Relaxed point defects in NaPr9Si6O24S2 (P3)

Each is one defect in a periodic cell, named by the atoms that it adds and removes. Nearby atoms may have rearranged, and its site needn't be the most stable one. Unless it was free, the lattice is the bulk crystal's, which may come from another functional.

S in place of one Pr atom (Na2O48Pr17S5Si12, charge +3), loosely relaxed in r2SCAN:
84
Lattice="9.8649 0 0 4.9324 8.5432 0 0 0 13.9208" pbc="T T T"
Na 0.011 0.011 0.014
O 12.464 5.064 0.323
O 9.076 8.23 0.306
O 7.987 3.751 0.41
O 1.821 0.06 1.649
O 10.239 3.933 1.633
Si 12.642 6.048 1.619
O 8.176 6.234 1.62
O 11.267 6.937 1.584
Pr 6.098 0.754 1.713
O 8.836 1.531 1.701
Pr 2.49 2.803 1.659
Si 8.798 3.138 1.703
Pr 6.141 5.054 1.656
O 4.174 6.84 1.674
Si 8.189 7.891 1.661
O 12.42 5.099 2.944
O 9.186 8.202 2.908
O 8.104 3.748 3.07
Pr 9.83 0.022 3.262
Pr 9.909 5.786 3.343
S 4.93 3.034 3.552
O 1.619 1.856 3.652
O 5.997 6.351 3.742
O 7.251 0.526 3.828
Si 10.927 2.45 5.013
Pr 7.349 2.731 5.111
Pr 3.576 5.134 5.091
O 10.98 4.038 5.205
O 8.269 5.822 5.162
Si 6.737 6.302 5.153
O 11.122 6.839 5.18
O 13.633 7.445 5.198
Si 12.135 8.12 5.16
O 9.529 1.755 5.341
S 3.048 0.482 5.747
O 6.789 8.01 5.653
O 2.23 1.767 6.221
O 5.817 5.549 6.241
O 6.966 0.621 6.39
Pr 9.952 5.492 6.8
Na 9.62 0.054 7.018
O 3.778 0.065 7.058
O 7.953 3.732 7.271
O 12.574 4.891 7.361
S 4.981 2.77 8.231
O 8.233 6.418 8.42
O 11.162 6.726 8.529
Si 8.65 3.146 8.63
O 10.134 3.89 8.606
Pr 6.183 5.262 8.614
Si 12.615 5.917 8.635
Si 8.093 8.023 8.614
O 1.695 0.1 8.674
Pr 6.519 0.491 8.703
O 8.795 1.544 8.722
O 13.844 6.957 8.674
Pr 2.252 2.737 8.79
O 9.14 8.466 9.742
O 7.914 3.845 9.919
O 12.435 4.989 9.976
S 4.932 2.859 10.34
Pr 9.841 5.66 10.363
Pr 14.748 8.542 10.499
O 5.774 6.139 10.736
O 1.68 1.95 10.823
O 7.339 0.537 10.852
O 8.181 5.906 12.036
O 10.791 7.127 12.017
O 10.526 4.146 12.074
Si 6.641 6.424 12.109
Pr 3.648 0.708 12.209
Si 10.831 2.55 12.184
Pr 7.405 2.811 12.244
Pr 3.729 5.025 12.195
O 6.6 8.043 12.217
Si 12.061 8.138 12.186
O 9.447 1.714 12.272
O 13.465 7.324 12.262
O 2.02 2.192 13.346
O 5.835 5.652 13.273
O 6.91 0.661 13.372
S 4.912 2.851 13.817
Pr 9.861 5.716 13.822

S in place of one Pr atom (Na2O48Pr17S5Si12, charge -1), loosely relaxed in r2SCAN:
84
Lattice="9.8649 0 0 4.9324 8.5432 0 0 0 13.9208" pbc="T T T"
S 4.969 2.938 0.243
O 8.028 3.846 0.274
O 12.48 5.134 0.373
O 9.159 8.282 0.427
O 8.808 1.534 1.513
Pr 6.308 0.757 1.637
Si 8.715 3.144 1.578
O 1.893 0.274 1.657
Pr 2.39 2.818 1.671
O 10.144 3.968 1.658
Si 12.677 6.03 1.731
O 8.143 6.32 1.711
O 11.29 6.919 1.742
Si 8.16 7.955 1.678
Pr 6.136 5.091 1.76
O 4.204 6.845 1.836
O 7.833 3.607 2.873
O 12.516 4.986 2.989
O 9.189 8.208 3.023
Pr 9.814 0.222 3.4
Pr 9.914 5.631 3.478
S 4.622 2.409 3.65
O 1.386 2.181 3.679
O 7.247 0.538 3.81
O 6.562 7.416 4.145
O 5.786 4.928 4.237
S 3.953 0.639 4.396
O 8.192 5.578 5.146
Si 6.63 6.108 5.061
O 11.056 6.901 5.124
O 13.594 7.371 5.135
Si 10.782 2.6 5.188
Pr 7.202 2.823 5.218
O 10.687 4.24 5.22
Si 12.137 8.124 5.153
O 9.336 1.843 5.252
Pr 3.575 4.999 5.292
O 7.025 0.591 6.403
O 1.83 2.148 6.421
O 5.937 6.16 6.523
Pr 9.841 5.811 6.924
Na 5.007 8.484 6.977
S 4.92 3.019 7.069
O 7.954 3.743 7.374
O 12.457 5.11 7.429
O 9.189 8.273 7.492
Pr 2.413 2.76 8.54
Pr 6.143 0.764 8.576
O 10.204 4.004 8.623
Pr 6.122 5.114 8.634
O 1.834 0.095 8.737
O 8.947 1.57 8.697
Si 8.779 3.166 8.659
O 8.173 6.282 8.723
O 11.242 6.928 8.73
Si 8.212 7.936 8.733
Si 12.631 6.057 8.754
O 4.13 6.908 8.756
O 8.034 3.761 10.006
O 12.476 5.092 10.068
O 9.073 8.279 10.1
Pr 9.868 0.054 10.366
Pr 9.866 5.718 10.41
S 4.912 2.867 10.519
O 7.266 0.538 10.737
O 1.709 2.038 10.741
O 5.787 6.03 10.856
Si 10.857 2.593 12.096
Pr 7.376 2.828 12.123
O 10.551 4.192 12.135
O 10.851 7.101 12.122
Si 12.081 8.163 12.082
Pr 3.687 0.804 12.189
O 9.468 1.753 12.195
Pr 3.79 5.035 12.193
O 8.186 5.911 12.152
Si 6.657 6.464 12.171
O 13.501 7.385 12.191
O 6.642 8.089 12.19
O 6.912 0.7 13.277
O 2.045 2.247 13.287
O 5.828 5.847 13.426
Na 0.043 0.01 13.868
Pr 9.884 5.738 13.858

S in place of one Pr atom (Na2O48Pr17S5Si12, charge -3), loosely relaxed in r2SCAN:
84
Lattice="9.8649 0 0 4.9324 8.5432 0 0 0 13.9208" pbc="T T T"
S 4.944 2.862 0.068
Pr 9.841 5.71 0.111
O 9.104 8.29 0.217
O 8.047 3.763 0.339
O 12.443 5.124 0.322
O 7.907 6.444 1.423
O 1.767 0.303 1.528
Si 8.112 8.052 1.511
O 10.218 3.757 1.645
Si 12.665 6.11 1.636
O 4.171 6.977 1.608
O 11.318 7.017 1.592
Pr 6.193 0.768 1.715
O 8.754 1.467 1.687
Pr 2.501 2.861 1.725
Si 8.738 3.093 1.688
Pr 6.114 5.009 1.707
O 4.069 0.156 2.723
O 7.744 3.566 2.887
O 12.725 5.052 2.862
Pr 0.065 0.072 3.304
S 4.856 2.934 3.618
O 5.703 6.077 3.776
O 1.814 1.894 3.862
O 7.104 0.514 3.961
S 8.958 6.355 4.224
O 9.433 1.913 5.045
Pr 3.652 0.685 5.095
Si 10.929 2.519 5.193
Pr 7.261 2.811 5.172
Pr 3.475 5.146 5.162
Si 6.415 6.363 5.194
O 13.83 7.554 5.151
O 11.033 4.111 5.33
O 7.851 5.469 5.281
O 6.65 7.943 5.302
Si 12.339 8.167 5.299
O 11.519 6.823 5.55
O 5.608 5.68 6.411
O 7.234 0.681 6.513
O 1.856 1.877 6.468
Pr 9.933 5.687 6.726
Na 0.135 0.141 6.97
S 4.875 2.699 7.01
O 9.119 8.185 7.294
O 7.894 3.614 7.41
O 12.654 4.933 7.529
Pr 6.215 0.677 8.619
Pr 2.435 2.737 8.587
O 10.208 3.935 8.58
Pr 6.09 4.946 8.606
O 8.136 6.205 8.603
O 11.222 6.83 8.615
Si 8.204 7.845 8.615
O 1.848 0.04 8.701
O 8.982 1.519 8.741
Si 8.786 3.11 8.679
Si 12.636 6.001 8.752
O 4.083 6.926 8.767
O 9.122 8.23 9.932
O 8.055 3.721 10.02
O 12.418 5.101 10.108
S 4.931 2.854 10.432
Pr 9.859 5.678 10.396
Pr 4.942 8.518 10.393
O 1.694 2.012 10.744
O 5.831 6.032 10.737
O 7.259 0.489 10.755
Pr 3.68 0.775 12.128
Si 10.856 2.577 12.122
O 10.505 4.162 12.135
O 8.188 5.822 12.117
Si 6.666 6.383 12.109
O 10.819 7.076 12.113
Si 12.063 8.122 12.119
O 9.485 1.704 12.226
Pr 7.392 2.813 12.204
Pr 3.742 4.98 12.213
O 13.487 7.334 12.185
O 6.644 8.012 12.171
O 6.949 0.681 13.297
O 2.101 2.264 13.259
O 5.802 5.669 13.28
Na 9.824 0.006 13.892

S in place of one Pr atom (Na2O48Pr17S5Si12, charge -5), loosely relaxed in r2SCAN:
84
Lattice="9.8649 0 0 4.9324 8.5432 0 0 0 13.9208" pbc="T T T"
Na 9.837 0.012 0.029
S 4.931 2.869 0.122
Pr 9.844 5.698 0.193
O 10.263 3.001 0.35
O 7.994 3.869 0.287
O 12.412 5.148 0.404
O 9.096 8.265 0.351
Si 8.823 2.988 1.485
O 8.812 1.329 1.64
O 7.848 6.439 1.577
O 4.283 6.937 1.629
O 1.811 0.343 1.651
Pr 2.346 2.894 1.7
Pr 6.102 4.935 1.701
Si 12.736 6.134 1.706
O 11.451 7.11 1.658
Si 8.13 8.031 1.668
Pr 6.235 0.888 1.796
O 7.411 3.123 2.546
S 9.957 4.276 2.754
O 3.023 5.054 2.909
O 9.048 8.529 2.911
Pr 0.018 0.032 3.373
S 4.855 2.834 3.687
O 7.288 0.635 3.94
O 5.691 5.929 3.882
O 1.89 1.94 3.956
Pr 7.42 2.895 5.036
O 6.715 7.926 5.116
Pr 3.746 0.68 5.168
O 9.53 1.878 5.199
Pr 3.697 4.946 5.214
O 7.971 5.493 5.243
Si 6.579 6.315 5.188
O 13.424 7.294 5.154
Si 12.087 8.208 5.246
Si 11.02 2.532 5.293
O 10.691 7.4 5.325
O 11.129 4.142 5.521
O 7.266 0.687 6.508
O 5.686 5.885 6.487
O 1.956 1.88 6.56
Pr 9.796 5.698 6.676
Na 9.822 0.077 6.999
S 5.012 2.777 7.006
O 7.984 3.733 7.368
O 9.081 8.332 7.409
O 2.997 4.977 7.605
O 11.194 6.832 8.511
Pr 6.255 0.689 8.599
O 10.226 4.018 8.594
Pr 6.093 5.002 8.602
O 8.127 6.278 8.594
O 8.942 1.6 8.736
Pr 2.408 2.772 8.732
Si 8.797 3.194 8.673
Si 8.188 7.915 8.703
O 1.845 0.128 8.818
Si 12.652 6.095 8.755
O 13.855 7.153 8.787
O 8.022 3.799 9.993
O 9.131 8.223 10.015
O 12.413 5.234 10.132
S 4.893 2.877 10.433
Pr 9.867 5.742 10.421
Pr 9.873 0.125 10.476
O 5.853 6.152 10.677
O 7.242 0.5 10.76
O 1.512 2.134 10.82
O 10.585 4.316 12.126
O 8.17 5.898 12.117
Si 6.63 6.418 12.097
Pr 3.731 0.732 12.227
O 9.394 1.776 12.234
Pr 7.316 2.887 12.213
O 10.772 7.156 12.157
Si 12.043 8.167 12.151
Pr 3.619 4.925 12.268
O 13.446 7.352 12.255
O 6.607 8.045 12.278
Si 10.765 2.701 12.431
O 2.384 2.395 13.096
O 5.767 5.6 13.201
O 6.874 0.76 13.287

S in place of one Pr atom (Na2O48Pr17S5Si12, charge -2, atomic moments summing to 0.8 μB), loosely relaxed in r2SCAN:
84
Lattice="9.8649 0 0 4.9324 8.5432 0 0 0 13.9208" pbc="T T T"
S 4.927 2.836 0.074
Pr 9.834 5.699 0.122
O 8.028 3.762 0.344
O 12.44 5.115 0.329
O 9.091 8.271 0.267
O 7.903 6.418 1.516
O 1.784 0.306 1.584
Si 12.666 6.104 1.64
O 4.164 6.978 1.616
O 11.311 7 1.601
Si 8.108 8.027 1.559
Pr 6.214 0.749 1.704
O 8.757 1.471 1.681
Pr 2.463 2.866 1.714
Si 8.726 3.096 1.689
O 10.198 3.779 1.656
Pr 6.085 4.983 1.685
O 4.092 0.028 2.815
O 7.741 3.569 2.898
O 12.738 5.045 2.87
Pr 0.036 0.063 3.321
S 4.863 2.895 3.602
O 5.709 6.064 3.765
O 7.191 0.491 3.911
O 1.8 1.931 3.871
S 9.062 6.495 4.134
O 9.429 1.857 5.084
O 7.992 5.557 5.101
Pr 3.648 0.781 5.165
Si 10.894 2.54 5.191
Pr 7.286 2.801 5.168
Pr 3.48 5.117 5.155
Si 6.463 6.358 5.156
O 13.79 7.5 5.223
O 6.686 7.94 5.242
O 10.913 4.141 5.293
Si 12.299 8.146 5.271
O 11.408 6.816 5.428
O 5.74 5.615 6.371
O 7.124 0.661 6.472
O 1.867 1.947 6.467
Pr 9.989 5.646 6.846
Na 0.136 0.146 6.962
S 4.891 2.766 7.046
O 7.995 3.687 7.341
O 9.125 8.192 7.298
O 12.541 4.975 7.47
Pr 6.199 0.696 8.639
Pr 2.444 2.753 8.626
O 10.216 3.936 8.639
Pr 6.123 4.964 8.635
O 8.165 6.217 8.616
Si 8.209 7.86 8.622
O 1.846 0.044 8.686
O 8.944 1.52 8.705
Si 8.785 3.117 8.658
Si 12.643 5.999 8.737
O 4.121 6.879 8.727
O 11.237 6.852 8.65
O 9.118 8.252 9.941
O 7.997 3.711 9.973
O 12.45 5.068 10.072
S 4.926 2.848 10.446
Pr 9.855 5.689 10.427
Pr 4.941 8.52 10.387
O 5.829 6.041 10.744
O 7.263 0.484 10.757
O 1.691 2 10.751
Si 10.844 2.569 12.123
O 10.504 4.158 12.135
O 8.183 5.832 12.128
Si 6.657 6.388 12.119
O 10.821 7.075 12.126
Si 12.069 8.118 12.122
Pr 3.666 0.769 12.154
O 9.468 1.703 12.208
Pr 7.379 2.808 12.2
Pr 3.742 4.972 12.213
O 13.49 7.326 12.175
O 6.629 8.016 12.183
O 6.955 0.674 13.302
O 2.07 2.246 13.274
O 5.797 5.664 13.286
Na 9.826 0.015 13.898

S in place of one Pr atom (Na2O48Pr17S5Si12, charge -4, atomic moments summing to 0.7 μB), relaxed in r2SCAN:
84
Lattice="9.8649 0 0 4.9324 8.5432 0 0 0 13.9208" pbc="T T T"
S 5.002 2.84 0.048
Pr 9.851 5.698 0.146
O 9.098 8.22 0.117
O 12.457 5.105 0.328
O 8.067 3.741 0.392
O 1.673 0.325 1.291
Si 8.045 8.128 1.373
O 7.895 6.519 1.513
O 11.404 7.081 1.522
Si 12.704 6.11 1.625
O 4.256 6.895 1.58
Pr 6.143 0.789 1.74
Pr 2.573 2.847 1.728
O 10.241 3.651 1.656
Pr 6.135 5.007 1.716
O 8.652 1.423 1.832
Si 8.739 3.058 1.752
O 3.876 0.5 2.491
O 7.782 3.62 2.936
O 12.645 5.084 2.871
Pr 0.268 0.021 3.254
S 4.869 3.083 3.58
O 5.693 6.063 3.804
O 1.872 1.92 3.862
S 9.499 6.587 4.054
O 6.387 0.545 4.266
O 13.527 7.637 4.664
Pr 3.793 0.705 4.982
O 9.45 1.902 4.97
O 6.779 7.904 5.135
Si 10.948 2.49 5.196
Pr 7.279 2.837 5.217
Pr 3.434 5.208 5.155
Si 6.442 6.323 5.226
Si 12.163 8.183 5.33
O 11.064 4.077 5.416
O 7.605 5.248 5.554
O 11.569 6.79 5.867
O 5.362 6.08 6.442
O 1.825 1.786 6.464
O 7.47 0.644 6.582
Pr 9.736 5.655 6.651
Na 0.071 0.084 6.949
S 4.914 2.669 6.934
O 9.123 8.188 7.287
O 7.784 3.504 7.579
O 3.03 4.87 7.664
Pr 2.42 2.702 8.527
O 10.21 3.925 8.516
Pr 5.991 5.006 8.474
Pr 6.279 0.63 8.587
O 8.102 6.192 8.587
O 11.195 6.762 8.622
Si 8.212 7.832 8.604
O 1.857 0.026 8.712
O 9.043 1.496 8.803
Si 8.812 3.082 8.759
Si 12.626 5.985 8.809
O 13.874 6.998 8.861
O 9.138 8.194 9.922
O 8.222 3.692 10.156
O 12.381 5.115 10.182
S 4.974 2.855 10.371
Pr 9.865 5.645 10.398
Pr 4.971 8.516 10.42
O 1.687 2.035 10.717
O 5.862 5.998 10.698
O 7.247 0.497 10.785
Pr 3.708 0.773 12.051
Si 10.897 2.592 12.123
O 8.204 5.786 12.146
Si 6.686 6.352 12.077
O 10.813 7.077 12.13
O 6.688 7.984 12.127
Si 12.067 8.107 12.137
Pr 7.445 2.806 12.233
O 10.513 4.167 12.182
Pr 3.755 4.939 12.215
O 13.487 7.306 12.183
O 9.549 1.691 12.297
O 2.223 2.327 13.19
O 7.007 0.659 13.331
O 5.817 5.653 13.254
Na 14.637 8.504 13.875

S in place of one Si atom (Na2O48Pr18S5Si11, charge +2), loosely relaxed in r2SCAN:
84
Lattice="9.8649 0 0 4.9324 8.5432 0 0 0 13.9208" pbc="T T T"
S 4.932 2.846 0.044
O 7.987 3.744 0.398
O 12.51 5.058 0.397
O 9.082 8.297 0.416
Pr 2.46 2.784 1.645
Pr 6.15 4.99 1.595
O 1.795 0.086 1.747
Pr 6.17 0.733 1.651
O 8.827 1.532 1.727
Si 8.766 3.142 1.71
O 10.218 3.917 1.663
Si 12.645 6.009 1.718
O 8.163 6.272 1.697
O 11.252 6.892 1.68
Si 8.171 7.922 1.728
O 4.172 6.812 1.834
O 12.398 5.033 3.027
O 8.036 3.762 3.053
O 9.078 8.28 3.063
Pr 9.8 0.08 3.341
Pr 9.903 5.684 3.384
S 4.932 2.937 3.478
O 7.239 0.492 3.818
O 1.759 1.946 3.825
O 5.974 6.103 3.906
O 10.61 4.148 5.146
O 10.899 6.976 5.142
Si 12.108 8.073 5.146
Pr 3.749 0.879 5.215
O 9.48 1.695 5.22
Si 10.868 2.53 5.161
Pr 7.363 2.714 5.214
Pr 3.527 4.944 5.206
O 8.049 5.935 5.158
S 6.657 6.439 5.166
O 13.543 7.289 5.163
O 6.659 7.907 5.288
O 5.922 5.813 6.263
O 6.97 0.582 6.365
O 2.038 2.166 6.358
Pr 9.911 5.694 6.939
Na 9.747 0.055 7.012
S 4.956 2.937 6.987
O 8.055 3.775 7.284
O 12.419 5.073 7.337
O 9.085 8.286 7.295
O 1.81 0.124 8.649
Si 8.769 3.135 8.628
O 10.221 3.917 8.649
O 8.152 6.289 8.612
O 4.159 6.858 8.631
Si 8.176 7.94 8.629
Pr 6.189 0.742 8.661
O 8.821 1.529 8.655
Pr 2.47 2.794 8.667
Pr 6.152 4.995 8.73
Si 12.647 6.029 8.664
O 11.243 6.898 8.653
O 7.975 3.757 9.931
O 9.101 8.304 9.939
O 12.498 5.049 9.967
Pr 9.865 0.008 10.367
S 4.932 2.848 10.434
Pr 9.864 5.704 10.396
O 7.247 0.53 10.786
O 1.759 1.996 10.781
O 5.788 6.016 10.793
O 9.458 1.741 12.146
Si 10.86 2.559 12.119
O 10.605 4.172 12.11
O 8.177 5.833 12.112
Si 6.655 6.414 12.127
O 10.813 7.102 12.111
O 13.494 7.322 12.148
Si 12.084 8.127 12.123
Pr 3.664 0.761 12.161
Pr 7.365 2.773 12.159
Pr 3.752 4.984 12.164
O 6.635 8.034 12.153
O 1.982 2.157 13.344
O 5.815 5.752 13.349
O 7 0.631 13.356
Pr 9.871 5.703 13.839
Na 0.018 0.007 13.868

S in place of one Si atom (Na2O48Pr18S5Si11, charge +1, atomic moments summing to 0.5 μB), relaxed in r2SCAN:
84
Lattice="9.8649 0 0 4.9324 8.5432 0 0 0 13.9208" pbc="T T T"
S 4.937 2.835 0.021
O 7.991 3.733 0.39
O 12.51 5.069 0.389
O 9.083 8.286 0.384
O 10.221 3.922 1.647
Pr 6.147 4.966 1.606
O 1.8 0.096 1.731
Pr 6.172 0.741 1.672
O 8.827 1.535 1.739
Pr 2.483 2.798 1.655
Si 8.77 3.145 1.711
Si 12.638 6.018 1.715
O 8.159 6.28 1.689
O 11.246 6.901 1.669
Si 8.175 7.93 1.705
O 4.163 6.823 1.826
O 8.048 3.786 3.041
O 12.362 5.047 3.02
O 9.095 8.302 3.023
Pr 9.809 0.079 3.357
S 4.914 2.983 3.421
Pr 9.892 5.687 3.384
O 7.28 0.455 3.831
O 1.731 1.981 3.816
O 5.994 6.1 3.891
O 10.613 4.17 5.143
O 13.557 7.23 5.129
Pr 3.765 0.931 5.189
O 9.459 1.698 5.207
Si 10.836 2.545 5.161
Pr 7.256 2.651 5.202
Pr 3.498 4.906 5.196
O 8.056 5.933 5.162
S 6.658 6.43 5.166
O 10.903 6.977 5.154
Si 12.137 8.048 5.171
O 6.657 7.897 5.3
O 5.918 5.793 6.259
O 1.991 2.204 6.375
O 7.143 0.481 6.464
Pr 9.902 5.691 6.938
Na 9.696 0.075 6.999
S 4.944 2.936 6.999
O 8.042 3.766 7.31
O 12.409 5.076 7.344
O 9.106 8.314 7.32
Pr 6.201 0.727 8.644
Si 8.771 3.143 8.644
O 8.149 6.295 8.602
O 4.147 6.867 8.642
Si 8.184 7.947 8.633
O 1.816 0.126 8.657
O 8.847 1.541 8.696
Pr 2.472 2.793 8.655
O 10.221 3.932 8.658
Pr 6.155 4.977 8.708
Si 12.641 6.029 8.669
O 11.232 6.889 8.668
O 7.984 3.769 9.953
O 12.499 5.048 9.973
O 9.097 8.287 9.96
Pr 0.005 0.008 10.363
S 4.936 2.85 10.421
Pr 9.855 5.709 10.394
O 7.244 0.528 10.792
O 1.758 2 10.781
O 5.793 6.014 10.782
O 9.458 1.738 12.149
Si 10.856 2.563 12.118
O 10.596 4.174 12.108
O 8.176 5.841 12.114
Si 6.649 6.41 12.123
O 10.827 7.093 12.112
O 13.502 7.318 12.144
Si 12.092 8.123 12.128
Pr 3.658 0.774 12.155
Pr 7.355 2.767 12.16
Pr 3.76 4.98 12.162
O 6.627 8.031 12.155
O 1.982 2.168 13.342
O 5.814 5.739 13.341
O 7.015 0.62 13.368
Pr 9.866 5.708 13.84
Na 0.022 0.016 13.882

Na in place of one O atom (Na3O47Pr18S4Si12, charge +1), loosely relaxed in r2SCAN:
84
Lattice="9.8649 0 0 4.9324 8.5432 0 0 0 13.9208" pbc="T T T"
S 4.923 2.835 0.053
O 8.066 3.759 0.334
O 12.482 5.109 0.345
O 9.122 8.299 0.4
Pr 6.15 4.987 1.62
Si 12.67 6.091 1.641
O 1.873 0.16 1.742
Pr 6.22 0.778 1.694
O 8.942 1.543 1.687
Pr 2.428 2.829 1.663
Si 8.787 3.142 1.676
O 10.207 3.984 1.726
O 8.171 6.295 1.691
O 4.154 6.962 1.66
O 11.265 6.954 1.655
Si 8.221 7.942 1.72
O 7.894 3.695 2.932
O 12.521 5.132 2.965
O 9.139 8.278 3.051
Pr 4.984 8.536 3.328
Pr 9.962 5.786 3.41
S 4.848 2.862 3.479
O 5.793 5.987 3.739
O 1.66 2.005 3.841
O 7.359 0.635 3.864
Si 10.65 2.674 5.104
Pr 7.26 2.951 5.146
O 10.871 4.324 5.11
O 8.213 5.668 5.077
Si 6.703 6.287 5.054
Pr 3.518 0.874 5.199
Pr 3.663 5.033 5.168
O 10.963 7.158 5.176
O 6.687 7.908 5.164
Si 12.18 8.235 5.203
O 13.622 7.461 5.287
O 5.892 5.585 6.29
O 7.125 0.768 6.425
O 1.652 2.1 6.422
Na 9.319 1.131 6.852
Pr 9.92 5.756 6.872
S 4.78 2.842 6.964
Na 5.412 7.62 7.029
O 12.449 5.115 7.339
O 9.073 8.275 7.295
O 7.91 3.611 7.42
O 1.78 0.069 8.639
Pr 2.381 2.835 8.623
O 10.16 4.015 8.642
O 8.135 6.268 8.584
O 11.238 6.951 8.642
Si 8.163 7.915 8.62
Pr 6.125 0.778 8.658
Pr 6.12 4.921 8.679
Si 12.627 6.06 8.666
O 4.135 6.897 8.674
Si 8.739 3.2 8.769
O 8.887 1.607 8.887
O 9.068 8.295 9.938
O 12.464 5.082 9.968
O 7.976 3.859 10.051
Pr 9.866 0.005 10.415
S 4.903 2.852 10.422
Pr 9.848 5.763 10.395
O 7.188 0.568 10.806
O 1.743 2.009 10.765
O 5.808 6.045 10.757
Si 10.854 2.59 12.106
O 10.602 4.202 12.086
O 8.194 5.927 12.118
Si 6.646 6.423 12.115
O 10.78 7.154 12.123
O 13.462 7.327 12.125
Si 12.064 8.155 12.135
Pr 3.642 0.754 12.182
O 9.456 1.765 12.16
Pr 7.348 2.787 12.188
Pr 3.754 4.99 12.151
O 6.593 8.047 12.194
O 1.991 2.207 13.327
O 5.819 5.697 13.304
O 7.035 0.645 13.385
Pr 9.863 5.724 13.847
Na 9.822 0.061 13.887

Na in place of one O atom (Na3O47Pr18S4Si12, charge +3), loosely relaxed in r2SCAN:
84
Lattice="9.8649 0 0 4.9324 8.5432 0 0 0 13.9208" pbc="T T T"
S 4.985 2.874 0.09
O 7.92 3.787 0.331
O 12.544 5.073 0.389
O 9.113 8.248 0.449
Si 9.103 2.734 0.677
O 10.224 3.694 1.415
Pr 6.088 5.132 1.559
O 11.319 6.965 1.629
O 1.831 0.045 1.743
Pr 6.264 0.811 1.713
O 8.736 1.534 1.69
Pr 2.604 2.848 1.667
Si 12.7 6.069 1.662
O 4.192 6.916 1.692
O 8.24 6.23 1.803
Si 8.214 7.899 1.776
O 12.483 5.103 2.985
O 9.145 8.316 3.07
Na 8.944 3.133 3.26
Pr 4.981 8.468 3.445
S 5.157 2.966 3.476
Pr 10.117 5.97 3.46
O 5.764 6.078 3.717
O 1.813 2.008 3.847
O 7.274 0.528 3.888
O 8.188 5.494 4.888
Si 6.711 6.229 5.041
O 9.389 1.917 5.077
O 10.704 4.22 5.054
Si 10.873 2.597 5.165
Pr 3.745 4.99 5.217
O 6.756 7.845 5.246
Si 12.142 8.163 5.241
Pr 3.624 0.77 5.263
O 10.846 7.159 5.253
O 13.538 7.331 5.263
Pr 7.128 2.778 5.596
O 5.927 5.422 6.224
O 1.864 2.101 6.439
O 7.036 0.628 6.503
Na 0.051 0.073 6.945
Pr 9.835 5.661 6.9
S 4.777 2.766 7.135
O 12.393 5.03 7.295
O 9.076 8.184 7.315
O 7.926 3.75 7.498
Pr 6.069 4.991 8.649
Si 12.625 5.975 8.616
O 8.095 6.249 8.648
O 4.152 6.801 8.588
O 1.832 0.141 8.715
Pr 6.156 0.68 8.72
O 8.85 1.52 8.68
Pr 2.302 2.739 8.713
O 10.157 3.969 8.651
O 11.239 6.869 8.652
Si 8.165 7.892 8.65
Si 8.753 3.117 8.771
O 12.49 5.012 9.94
O 9.109 8.238 9.957
O 8.014 3.728 10.102
Pr 4.882 8.454 10.277
Pr 9.857 5.739 10.394
S 4.796 2.774 10.482
O 7.345 0.637 10.839
O 10.984 2.038 10.786
O 5.801 6.018 10.757
Pr 7.141 2.816 12.119
Pr 3.704 4.953 12.147
O 8.2 6.043 12.141
Si 6.632 6.481 12.084
O 10.76 7.263 12.108
O 13.462 7.32 12.146
O 6.554 8.111 12.111
Pr 3.734 0.604 12.214
Si 10.898 2.71 12.245
O 10.726 4.329 12.163
Si 12.1 8.192 12.15
O 9.55 2.146 13.091
O 2.29 2.319 13.175
O 5.787 5.822 13.303
O 7.041 0.712 13.369
Pr 9.88 5.812 13.866
Na 4.982 8.269 13.902

Na in place of one O atom (Na3O47Pr18S4Si12, charge -1), loosely relaxed in r2SCAN:
84
Lattice="9.8649 0 0 4.9324 8.5432 0 0 0 13.9208" pbc="T T T"
S 4.752 2.799 0.073
O 12.411 5.08 0.38
O 9.111 8.262 0.379
Si 8.534 3.075 1.212
O 9.047 1.527 1.602
O 8.108 6.261 1.622
O 1.844 0.14 1.739
Pr 6.233 0.834 1.676
Pr 2.25 2.792 1.676
Si 12.627 6.04 1.696
O 4.128 6.882 1.685
O 11.255 6.941 1.707
Si 8.18 7.905 1.676
O 9.995 3.958 1.772
Pr 6.138 4.845 1.764
O 12.477 5.044 2.999
O 9.078 8.239 3.017
Pr 9.816 5.792 3.413
Pr 4.94 8.411 3.365
Na 9.166 2.763 3.498
S 4.899 2.793 3.572
O 5.807 6.108 3.796
O 7.354 0.574 3.859
O 1.569 1.974 3.875
O 10.827 7.153 5.138
Pr 3.607 0.606 5.225
O 10.657 4.185 5.182
Pr 3.715 4.943 5.192
O 8.251 6.23 5.211
Si 6.636 6.431 5.17
O 13.496 7.279 5.197
Si 12.119 8.136 5.165
Si 10.865 2.558 5.313
O 6.452 8.05 5.323
O 9.411 1.854 5.473
Pr 7.133 2.777 5.555
O 5.903 5.507 6.285
O 2.079 2.169 6.433
O 7.014 0.565 6.456
Pr 9.894 5.743 6.896
Na 9.76 0.077 6.988
S 4.873 2.813 7.14
O 12.467 5.102 7.302
O 8.022 3.847 7.427
O 9.123 8.269 7.367
Si 12.677 6.051 8.62
O 4.158 6.931 8.599
O 1.835 0.138 8.687
Pr 6.183 0.728 8.69
O 8.816 1.574 8.712
Pr 2.483 2.817 8.712
Si 8.775 3.177 8.729
O 10.235 3.935 8.684
Pr 6.127 5.024 8.673
O 8.153 6.3 8.655
O 11.257 6.892 8.664
Si 8.192 7.941 8.678
O 12.61 5.062 9.919
O 8.001 3.813 10.027
O 9.118 8.316 9.981
Pr 0.018 0.003 10.37
Pr 9.891 5.721 10.403
S 4.908 2.852 10.458
O 5.838 6.087 10.742
O 7.264 0.484 10.783
O 1.841 1.941 10.827
O 9.425 1.81 11.913
O 10.848 4.21 11.995
Si 10.839 2.582 12.083
Pr 7.246 2.715 12.127
O 8.278 6.132 12.055
Si 6.677 6.411 12.119
O 10.916 7.047 12.09
Si 12.136 8.103 12.133
Pr 3.577 0.715 12.215
Pr 3.749 4.974 12.195
O 13.558 7.327 12.176
O 6.513 8.026 12.267
O 5.957 5.498 13.248
O 7.015 0.613 13.349
O 1.771 2.09 13.407
O 8.656 3.74 13.626
Pr 9.928 5.719 13.84
Na 9.901 0.102 13.893
